Relaxed surfaces of BSe2 (Pnma)

Miller indices refer to the conventional cell with roughly a = 11.2 Å, b = 7.4 Å, c = 7.1 Å. A slab's termination, or an adsorbate's site, needn't be the most stable one. Unless it was free, the lattice is the bulk crystal's, which may come from another functional.

A (010) slab (16 B and 32 Se atoms), relaxed in r2SCAN:
48
Lattice="7.3747 0 0 0 11.2905 0 0 0 25.8103" pbc="T T F"
Se 2.754 0.372 6.873
Se 7.225 3.922 6.88
Se 0.933 6.018 6.873
Se 3.837 9.568 6.88
B 4.295 1.522 6.99
Se 3.808 3.416 7.038
B 5.41 4.533 6.992
B 6.767 7.167 6.99
Se 7.254 9.061 7.038
B 5.652 10.178 6.992
Se 6.081 0.793 7.077
Se 4.981 6.438 7.077
B 1.724 1.201 10.909
Se 3.543 1.811 10.929
Se 0.122 2.317 10.9
B 0.61 4.211 10.911
Se 2.397 4.94 10.896
Se 6.44 5.361 10.939
B 1.963 6.846 10.909
Se 0.145 7.456 10.929
Se 3.565 7.963 10.9
B 3.078 9.856 10.911
Se 1.29 10.585 10.896
Se 4.622 11.006 10.939
Se 2.753 0.284 14.872
Se 6.084 0.705 14.914
B 4.297 1.434 14.899
Se 3.81 3.328 14.911
Se 7.23 3.834 14.881
B 5.411 4.445 14.901
Se 0.935 5.93 14.872
Se 4.978 6.35 14.914
B 6.765 7.08 14.899
Se 7.252 8.973 14.911
Se 3.832 9.48 14.881
B 5.651 10.09 14.901
Se 2.393 4.852 18.733
Se 1.294 10.498 18.733
B 1.723 1.113 18.818
Se 0.121 2.229 18.772
B 0.607 4.123 18.82
B 1.965 6.758 18.818
Se 3.567 7.874 18.772
B 3.08 9.769 18.82
Se 3.538 1.723 18.93
Se 6.442 5.273 18.938
Se 0.149 7.368 18.93
Se 4.62 10.918 18.938
